Relaxed crystal structures

K2Te3 (Imma), relaxed in r2SCAN+rVV10:
{"group": "Imma", "cell": {"a": 10.26, "b": 15.389, "c": 4.901}, "sites": [["K", "8g", 0.25, 0.1018, 0.25], ["Te", "4e", 0, 0.25, 0.0382], ["Te", "8h", 0, 0.0994, 0.7226]]}

K2Te3 (Pmmn), relaxed in r2SCAN+rVV10:
{"group": "Pmmn", "origin": 2, "cell": {"a": 5.553, "b": 15.669, "c": 4.45}, "sites": [["K", "4e", 0.25, 0.6048, 0.1142], ["Te", "2a", 0.25, 0.25, 0.977], ["Te", "4e", 0.25, 0.1093, 0.383]]}

K2PoTe2 (Cmce), relaxed in r2SCAN+rVV10:
{"group": "Cmce", "cell": {"a": 8.447, "b": 10.916, "c": 7.998}, "sites": [["K", "8f", 0, 0.1586, 0.4007], ["Po", "4a", 0, 0, 0], ["Te", "8e", 0.25, 0.3995, 0.25]]}
